Relaxed structures from a DFT study of an adlayer of acac on Sc/Si-terminated ScSi(010) (axes c < a < b)

They can include metastable forms and reference structures, such as a clean host or a free molecule. Learned potentials proposed many of the starting structures, and made any amorphous part.

A slab (C25H35O10Sc32Si32), relaxed in rev-vdW-DF2 with the first 32 atoms held:
134
Lattice="10.8048 0 0 -0.896 10.7675 0 0 0 27.5" pbc="T T F"
Sc 0.619 0.673 6
Sc 6.022 0.673 6
Sc 3.096 3.365 6
Sc 8.499 3.365 6
Sc 0.171 6.057 6
Sc 5.574 6.057 6
Sc 2.648 8.749 6
Sc 8.051 8.749 6
Si 3.321 0.673 6.562
Si 8.723 0.673 6.562
Si 0.395 3.365 6.562
Si 5.798 3.365 6.562
Si 2.873 6.057 6.562
Si 8.275 6.057 6.562
Si -0.053 8.749 6.562
Si 5.35 8.749 6.562
Si 4.559 2.019 8.182
Si 9.961 2.019 8.182
Si 1.634 4.711 8.182
Si 7.036 4.711 8.182
Si 4.111 7.403 8.182
Si 9.514 7.403 8.182
Si 1.186 10.095 8.182
Si 6.588 10.095 8.182
Sc 1.858 2.019 8.744
Sc 7.26 2.019 8.744
Sc 4.335 4.711 8.744
Sc 9.738 4.711 8.744
Sc 1.41 7.403 8.744
Sc 6.812 7.403 8.744
Sc 3.887 10.095 8.744
Sc 9.289 10.095 8.744
Sc 4.569 2.021 10.943
Sc 1.64 4.684 10.931
Sc 4.107 7.404 10.928
Sc 9.496 7.394 10.944
Sc 1.184 10.083 10.939
Sc 6.581 10.119 10.93
Sc 9.969 2.019 10.955
Sc 7.049 4.731 10.965
Si 1.868 1.993 11.51
Si 7.274 2.04 11.525
Si 4.346 4.715 11.539
Si 9.73 4.688 11.49
Si 1.413 7.391 11.459
Si 6.788 7.415 11.461
Si 3.882 10.104 11.537
Si 9.291 10.111 11.496
Si 0.193 6.017 13.005
Si 7.989 8.777 13.016
Si 0.647 0.654 13.142
Si 6.044 0.715 13.109
Si 3.102 3.305 13.096
Si 8.512 3.384 13.148
Si 5.616 6.116 13.113
Si 2.616 8.706 13.088
Sc -0.121 8.681 13.63
Sc 0.435 3.38 13.769
Sc 5.767 3.444 13.792
Sc 2.847 6.025 13.773
Sc 5.318 8.788 13.751
Sc 3.37 0.582 13.88
Sc 8.763 0.648 13.89
Sc 8.402 6.153 14.043
O 9.591 7.594 15.117
O 5.234 4.013 15.597
O 0.68 3.703 15.715
O 2.451 6.02 15.732
O 5.21 9.149 15.688
H 1.054 8.651 15.824
O 3.627 0.057 15.853
O 8.853 0.594 15.931
H 6.386 1.543 15.934
H 7.531 2.905 16.095
O 8.236 5.531 16.054
H -0.289 9.849 16.09
H 3.169 2.802 16.253
C 9.97 7.807 16.344
C 0.163 8.902 16.444
C 7.101 2.032 16.618
C 4.775 4.055 16.82
C 8.201 1.078 16.957
C 0.741 3.904 16.982
C 2.11 6.022 16.971
C 5.213 9.371 16.953
C 3.815 2.963 17.13
C 3.009 10.631 17.097
H 5.858 5.779 17.238
C 8.681 5.914 17.201
H 2.724 8.048 17.17
H 7.276 8.902 17.239
H 4.399 2.046 17.278
H 0.29 1.861 17.422
C 9.505 7.041 17.392
H 6.568 2.389 17.506
H 0.493 9.074 17.465
C 1.338 5.022 17.577
C 4.201 10.086 17.609
H 1.978 0.673 17.67
C 5.215 5.022 17.692
C 6.309 8.724 17.733
C 0.1 2.861 17.836
H 9.813 2.987 17.81
C 2.602 7.166 17.804
H 6.131 7.638 17.754
H 3.2 3.145 18.01
C 2.862 0.226 18.132
H 7.86 4.17 18.172
H 3.592 6.939 18.226
C 8.429 0.831 18.302
O 9.518 10.297 18.335
C 8.318 5.129 18.43
H 9.827 7.292 18.402
H 1.923 7.384 18.641
H 1.209 5.113 18.657
H 1.654 10.101 18.694
H 4.281 10.1 18.698
H 6.343 9.065 18.773
C 9.462 0.056 18.933
H 3.282 0.92 18.874
H 0.424 2.905 18.886
H 7.715 1.306 18.978
H 7.599 5.708 19.035
H 9.209 4.971 19.055
C 5.02 5.159 19.114
H 4.719 3.063 19.699
O 5.433 6.182 19.698
H 3.284 4.098 19.878
C 4.382 4.074 19.971
C 8.454 10.643 20.442
H 7.886 9.72 20.648
H 8.826 0.706 20.934
H 9.456 10.52 20.872
H 4.639 4.282 21.017

A slab (C25H35O10Sc32Si32), relaxed in rev-vdW-DF2 with the first 32 atoms held:
134
Lattice="10.8048 0 0 -0.896 10.7675 0 0 0 27.5" pbc="T T F"
Sc 0.619 0.673 6
Sc 6.022 0.673 6
Sc 3.096 3.365 6
Sc 8.499 3.365 6
Sc 0.171 6.057 6
Sc 5.574 6.057 6
Sc 2.648 8.749 6
Sc 8.051 8.749 6
Si 3.321 0.673 6.562
Si 8.723 0.673 6.562
Si 0.395 3.365 6.562
Si 5.798 3.365 6.562
Si 2.873 6.057 6.562
Si 8.275 6.057 6.562
Si -0.053 8.749 6.562
Si 5.35 8.749 6.562
Si 4.559 2.019 8.182
Si 9.961 2.019 8.182
Si 1.634 4.711 8.182
Si 7.036 4.711 8.182
Si 4.111 7.403 8.182
Si 9.514 7.403 8.182
Si 1.186 10.095 8.182
Si 6.588 10.095 8.182
Sc 1.858 2.019 8.744
Sc 7.26 2.019 8.744
Sc 4.335 4.711 8.744
Sc 9.738 4.711 8.744
Sc 1.41 7.403 8.744
Sc 6.812 7.403 8.744
Sc 3.887 10.095 8.744
Sc 9.289 10.095 8.744
Sc 4.08 7.406 10.919
Sc 6.599 10.113 10.925
Sc 4.569 2.007 10.997
Sc 9.992 2.031 10.992
Sc 1.594 4.679 10.974
Sc 7.01 4.719 10.972
Sc 9.5 7.374 10.951
Sc 1.216 10.092 10.955
Si 6.783 7.426 11.424
Si 9.329 10.109 11.441
Si 1.882 2.011 11.528
Si 7.285 2.033 11.505
Si 4.27 4.689 11.494
Si 9.71 4.688 11.482
Si 1.411 7.384 11.522
Si 3.895 10.075 11.503
Si 5.498 6.094 12.914
Si 8.061 8.802 12.932
Si 6.111 0.633 13.032
Si 0.136 6.014 13.022
Si 0.708 0.605 13.079
Si 8.433 3.428 13.122
Si 2.619 8.771 13.138
Si 3.018 3.387 13.183
Sc -0.188 8.601 13.681
Sc 5.371 8.711 13.721
Sc 5.735 3.415 13.812
Sc 8.868 0.681 13.988
Sc 2.834 6.135 14.024
Sc 3.572 0.755 14.137
Sc 0.217 3.362 14.061
Sc 7.721 6.104 14.808
O 6.576 7.747 15.248
O 5.171 1.94 15.334
O 9.449 7.436 15.262
H 4.115 9.497 15.342
O 10.279 1.712 15.377
O 6.067 4.757 15.429
H -0.373 9.898 15.557
H 0.923 8.636 15.739
O -0.306 4.344 15.813
O 1.813 6.342 15.805
C 5.365 7.734 15.845
O 7.453 10.676 15.866
C 4.947 5.214 16.041
H 7.627 2.489 16.06
C 4.821 9.082 16.143
O 3.235 0.152 16.172
H 1.861 2.152 16.192
C 4.666 6.566 16.184
C 0.004 9.062 16.206
H 5.625 9.816 16.238
H 3.736 3.409 16.31
C 9.762 8.027 16.386
C 5.646 1.79 16.535
C -0.107 1.425 16.573
H 3.786 6.77 16.768
C 6.923 2.46 16.907
C 4.109 4.273 16.872
O 7.757 6.013 16.89
C 1.163 2.052 17.039
C 1.467 6.391 17.046
H 4.193 9.099 17.038
C -0.302 4.609 17.077
H 0.311 9.553 17.124
C 7.911 10.683 17.075
H 6.737 3.508 17.176
C 3.768 0.384 17.327
H 3.236 4.8 17.271
C 9.989 0.571 17.427
H 1.022 3.063 17.448
H 2.423 8.296 17.355
C 4.951 1.093 17.518
C 9.168 7.767 17.619
H 4.679 3.89 17.737
H 8.509 4.229 17.71
C 0.557 5.535 17.668
H 1.62 1.456 17.829
H 7.394 1.959 17.76
C 8.191 6.791 17.822
H 9.566 2.836 17.898
C 2.063 7.451 17.949
H 6.848 8.985 17.875
C 9.523 3.926 17.989
C 7.105 10.013 18.158
H 6.16 10.557 18.31
H 10.366 0.452 18.444
H 5.35 1.139 18.533
H 2.907 7.057 18.544
H 9.506 8.357 18.472
H 1.247 10.213 18.477
C 2.251 10.621 18.612
H 0.415 5.701 18.737
H 1.307 7.806 18.663
H 9.704 4.203 19.037
H 2.885 9.832 19.047
H 6.476 6.764 19.097
H 7.657 9.999 19.107
C 7.563 6.593 19.177
H 3.098 0.664 19.356
H 7.693 5.55 19.506
H 7.98 7.267 19.938

A slab (C25H35O10Sc32Si32), relaxed in rev-vdW-DF2 with the first 32 atoms held:
134
Lattice="10.8048 0 0 -0.896 10.7675 0 0 0 27.5" pbc="T T F"
Sc 0.619 0.673 6
Sc 6.022 0.673 6
Sc 3.096 3.365 6
Sc 8.499 3.365 6
Sc 0.171 6.057 6
Sc 5.574 6.057 6
Sc 2.648 8.749 6
Sc 8.051 8.749 6
Si 3.321 0.673 6.562
Si 8.723 0.673 6.562
Si 0.395 3.365 6.562
Si 5.798 3.365 6.562
Si 2.873 6.057 6.562
Si 8.275 6.057 6.562
Si -0.053 8.749 6.562
Si 5.35 8.749 6.562
Si 4.559 2.019 8.182
Si 9.961 2.019 8.182
Si 1.634 4.711 8.182
Si 7.036 4.711 8.182
Si 4.111 7.403 8.182
Si 9.514 7.403 8.182
Si 1.186 10.095 8.182
Si 6.588 10.095 8.182
Sc 1.858 2.019 8.744
Sc 7.26 2.019 8.744
Sc 4.335 4.711 8.744
Sc 9.738 4.711 8.744
Sc 1.41 7.403 8.744
Sc 6.812 7.403 8.744
Sc 3.887 10.095 8.744
Sc 9.289 10.095 8.744
Sc 1.634 4.702 10.94
Sc 4.111 7.385 10.937
Sc 9.506 7.409 10.945
Sc 6.613 10.104 10.909
Sc 4.553 2.016 10.952
Sc 9.968 2.018 10.969
Sc 7.036 4.716 10.956
Sc 1.19 10.1 10.963
Si 1.843 2.004 11.528
Si 7.289 2.035 11.474
Si 4.337 4.724 11.521
Si 9.717 4.689 11.495
Si 1.423 7.399 11.477
Si 6.807 7.403 11.483
Si 3.889 10.073 11.491
Si 9.306 10.128 11.527
Si 6.118 0.626 12.975
Si 0.187 6.022 12.998
Si 7.993 8.826 13.043
Si 3.05 3.393 13.058
Si 8.477 3.355 13.141
Si 5.622 6.062 13.103
Si 2.639 8.722 13.096
Si 0.651 0.68 13.206
Sc -0.101 8.687 13.621
Sc 5.722 3.271 13.698
Sc 5.337 8.758 13.683
Sc 0.36 3.408 13.806
Sc 3.557 0.658 14.009
Sc 2.862 6.108 14.043
Sc 8.376 6.153 13.997
Sc 8.67 0.686 14.348
O 9.599 7.565 15.081
O 4.888 1.998 15.216
O 5.289 9.211 15.589
H 1.167 8.412 15.688
C 4.475 3.075 15.842
O 0.181 3.671 15.764
O 1.747 6.084 15.823
O 7.471 1.544 15.938
H 6.421 4.011 15.93
O 4.206 6.246 15.88
H -0.07 9.728 15.919
C 5.329 4.154 15.956
O 8.139 5.557 16.044
O 2.699 10.575 15.95
H 2.511 2.24 16.08
H 2.597 4.006 16.198
O 8.747 10.718 16.164
C 10.045 7.739 16.288
C 0.318 8.768 16.317
C 3.118 3.08 16.442
C 4.83 5.401 16.553
C 5.241 9.129 16.869
C 0.317 3.789 17.045
C 1.572 5.96 17.091
H 6.349 7.339 17.111
H 7.321 8.778 17.094
C 7.318 1.314 17.194
C 8.689 5.891 17.164
C 3.058 10.381 17.163
C 9.572 6.968 17.337
H 0.739 8.97 17.298
C 8.453 10.731 17.42
H 0.31 1.727 17.48
H 3.196 3.013 17.541
C 6.379 8.372 17.48
H 5.237 1.649 17.555
H 2.772 7.706 17.56
C 4.204 9.686 17.618
H 9.556 2.505 17.706
C 0.924 4.863 17.682
H 2.198 0.68 17.828
C 8.193 0.53 17.941
C -0.171 2.641 17.856
H 6.245 3.039 17.94
C 6.199 1.946 17.98
C 4.989 5.551 18.04
H 7.912 4.127 18.142
C 2.114 6.988 18.057
H -0.375 10.375 18.224
C 3.06 0.163 18.262
H 9.992 7.113 18.331
C 8.39 5.077 18.402
H 5.999 5.275 18.355
H 4.738 6.552 18.395
H 4.31 4.819 18.516
H 9.279 9.055 18.491
C 9.389 10.147 18.453
H 1.293 7.525 18.559
H 6.387 8.384 18.579
H 4.294 9.595 18.704
H 0.929 4.835 18.774
H 3.612 0.875 18.896
H 0.037 2.752 18.93
H 9.319 4.867 18.95
H 2.668 6.485 18.862
H 1.815 10.124 18.928
H 8.015 0.439 19.012
H 6.242 1.621 19.028
H 7.74 5.639 19.093
H 9.151 10.551 19.445
